Relaxed surfaces of LiFe6Ga6 (Immm)

Miller indices refer to the conventional cell with roughly a = 5.0 Å, b = 8.4 Å, c = 8.6 Å. A slab's termination, or an adsorbate's site, needn't be the most stable one. Unless it was free, the lattice is the bulk crystal's, which may come from another functional.

A (001) slab (12 Fe, 12 Ga and 2 Li atoms), relaxed in RPBE with the first 13 atoms held:
26
Lattice="5.0417 0 0 0 8.5197 0 0 0 21.422" pbc="T T F"
Ga 0 8.519 5.919
Ga 0 4.259 6.013
Fe 1.229 2.118 6.616
Fe 3.813 2.118 6.616
Fe 1.229 6.4 6.615
Fe 3.813 6.4 6.615
Ga 2.521 4.259 7.105
Ga 2.521 8.519 7.095
Li 0 0 8.741
Fe 2.521 2.127 8.741
Ga 0 2.533 8.741
Ga 0 5.986 8.741
Fe 2.521 6.393 8.741
Ga 2.521 4.26 10.131
Ga 2.521 0 10.213
Fe 1.252 2.149 10.93
Fe 3.789 2.149 10.93
Fe 1.252 6.371 10.93
Fe 3.789 6.371 10.93
Ga 0 0 11.631
Ga 0 4.26 11.735
Li 2.521 4.26 12.863
Fe 0 2.071 12.994
Fe 0 6.448 12.994
Ga 2.521 1.485 13.095
Ga 2.521 7.034 13.095

A (001) slab (12 Fe, 12 Ga and 2 Li atoms), relaxed in RPBE with the first 13 atoms held:
26
Lattice="5.0417 0 0 0 8.5197 0 0 0 21.422" pbc="T T F"
Ga 2.521 1.484 5.827
Ga 2.521 7.035 5.827
Fe 0 2.074 5.934
Fe 0 6.445 5.934
Li 2.521 4.26 6.029
Ga 0 4.26 7.199
Ga 0 0 7.29
Fe 1.26 2.13 8
Fe 3.781 2.13 8
Fe 1.26 6.39 8
Fe 3.781 6.39 8
Ga 2.521 0 8.711
Ga 2.521 4.26 8.741
Li 0 0 10.112
Ga 0 2.588 10.13
Ga 0 5.932 10.13
Fe 2.521 2.118 10.228
Fe 2.521 6.401 10.228
Ga 2.521 4.259 11.829
Ga 2.521 8.519 11.824
Fe 1.22 2.121 12.298
Fe 3.822 2.121 12.298
Fe 1.22 6.397 12.299
Fe 3.822 6.397 12.299
Ga 0 4.259 12.911
Ga 0 8.519 12.981

A (001) slab with N added as an adsorbate (24 Fe, 24 Ga, 4 Li and 1 N atoms, net moment 3 μB), relaxed in RPBE with the first 26 atoms held:
53
Lattice="5.0417 8.5197 0 -5.0417 8.5197 0 0 0 21.422" pbc="T T F"
Ga -2.521 7.035 5.827
Ga 2.521 7.035 5.827
Ga -2.521 10.003 5.827
Ga 2.521 10.003 5.827
Fe 0 2.074 5.934
Fe 0 6.445 5.934
Fe 0 10.594 5.934
Fe 0 14.965 5.934
Li -2.521 4.26 6.029
Li 2.521 4.26 6.029
Ga 0 4.26 7.199
Ga 0 12.779 7.199
Ga 0 0 7.29
Ga 0 8.52 7.29
Fe -1.26 2.13 8
Fe 1.26 2.13 8
Fe -3.781 6.39 8
Fe -1.26 6.39 8
Fe 1.26 6.39 8
Fe 3.781 6.39 8
Fe -1.26 10.65 8
Fe 1.26 10.65 8
Ga -2.521 4.26 8.741
Ga 2.521 4.26 8.741
Ga -2.521 8.52 8.711
Ga 2.521 8.52 8.711
Ga -0.003 2.605 10.122
Li -5.004 8.541 10.083
Li -0.038 8.541 10.083
Ga 0.003 11.125 10.122
Ga 0.017 5.949 10.155
Fe -2.521 6.399 10.242
Fe 2.521 6.398 10.205
Fe -2.521 10.625 10.216
Fe 2.521 10.65 10.212
Ga -0.017 14.469 10.155
Ga 2.521 8.543 11.694
Ga -2.521 12.755 11.716
Ga -2.521 4.265 11.846
Ga -2.521 8.516 11.849
Fe -1.226 2.121 12.289
Fe 1.221 2.125 12.294
Fe -1.215 6.398 12.3
Fe -1.221 10.645 12.294
Fe 1.226 10.641 12.289
Fe 1.215 14.918 12.3
Fe 1.263 6.397 12.413
Fe 3.778 6.397 12.413
Ga 0.013 4.265 12.885
Ga 0.013 8.515 12.944
Ga 5.029 8.515 12.944
Ga -0.013 12.785 12.885
N 2.521 6.397 13.561

A (001) slab with N added as an adsorbate (24 Fe, 24 Ga, 4 Li and 1 N atoms, net moment 0.3 μB), relaxed in RPBE with the first 26 atoms held:
53
Lattice="5.0417 8.5197 0 -5.0417 8.5197 0 0 0 21.422" pbc="T T F"
Ga -2.521 7.035 5.827
Ga 2.521 7.035 5.827
Ga -2.521 10.003 5.827
Ga 2.521 10.003 5.827
Fe 0 2.074 5.934
Fe 0 6.445 5.934
Fe 0 10.594 5.934
Fe 0 14.965 5.934
Li -2.521 4.26 6.029
Li 2.521 4.26 6.029
Ga 0 4.26 7.199
Ga 0 12.779 7.199
Ga 0 0 7.29
Ga 0 8.52 7.29
Fe -1.26 2.13 8
Fe 1.26 2.13 8
Fe -3.781 6.39 8
Fe -1.26 6.39 8
Fe 1.26 6.39 8
Fe 3.781 6.39 8
Fe -1.26 10.65 8
Fe 1.26 10.65 8
Ga -2.521 4.26 8.741
Ga 2.521 4.26 8.741
Ga -2.521 8.52 8.711
Ga 2.521 8.52 8.711
Ga 0 2.59 10.122
Ga 0 5.927 10.13
Li 0 8.51 10.105
Ga 0 11.101 10.122
Li 0 0.009 10.191
Fe -2.515 6.395 10.215
Fe 2.515 6.395 10.215
Fe -2.524 10.641 10.219
Fe 2.524 10.641 10.219
Ga 0 14.452 10.171
Ga -2.511 4.271 11.809
Ga 2.512 4.271 11.808
Ga -2.521 8.526 11.776
Ga 2.522 8.526 11.776
Fe -1.238 2.141 12.285
Fe 1.238 2.141 12.285
Fe -1.232 6.409 12.299
Fe 1.233 6.409 12.299
Fe -1.243 10.636 12.29
Fe 1.243 10.636 12.29
Fe -1.233 14.921 12.368
Fe 1.234 14.921 12.368
Ga 0 12.714 12.819
Ga 0 4.282 12.878
Ga 0 8.519 12.966
Ga 0 0.222 13.238
N 0 15.39 13.658

A (001) slab (24 Fe, 24 Ga and 4 Li atoms), relaxed in RPBE with the first 26 atoms held:
52
Lattice="5.0417 8.5197 0 -5.0417 8.5197 0 0 0 21.422" pbc="T T F"
Ga -2.521 7.035 5.827
Ga 2.521 7.035 5.827
Ga -2.521 10.003 5.827
Ga 2.521 10.003 5.827
Fe 0 2.074 5.934
Fe 0 6.445 5.934
Fe 0 10.594 5.934
Fe 0 14.965 5.934
Li -2.521 4.26 6.029
Li 2.521 4.26 6.029
Ga 0 4.26 7.199
Ga 0 12.779 7.199
Ga 0 0 7.29
Ga 0 8.52 7.29
Fe -1.26 2.13 8
Fe 1.26 2.13 8
Fe -3.781 6.39 8
Fe -1.26 6.39 8
Fe 1.26 6.39 8
Fe 3.781 6.39 8
Fe -1.26 10.65 8
Fe 1.26 10.65 8
Ga -2.521 4.26 8.741
Ga 2.521 4.26 8.741
Ga -2.521 8.52 8.711
Ga 2.521 8.52 8.711
Ga 0 2.591 10.13
Ga 0 5.932 10.132
Li -5.038 8.522 10.109
Li -0.004 8.522 10.109
Ga 0 11.111 10.13
Ga 0 14.452 10.132
Fe -2.521 6.401 10.229
Fe 2.521 6.402 10.229
Fe -2.521 10.636 10.228
Fe 2.521 10.639 10.229
Ga -2.521 4.261 11.831
Ga 2.521 4.26 11.821
Ga -2.521 8.52 11.82
Ga 2.521 8.519 11.819
Fe -1.221 2.123 12.302
Fe 1.22 2.122 12.301
Fe -1.22 6.399 12.302
Fe 1.222 6.397 12.307
Fe -1.22 10.641 12.301
Fe 1.221 10.643 12.302
Fe -1.222 14.917 12.307
Fe 1.22 14.918 12.302
Ga 0.002 4.26 12.917
Ga -0.002 12.78 12.917
Ga 0.002 8.52 12.986
Ga 5.04 8.52 12.986
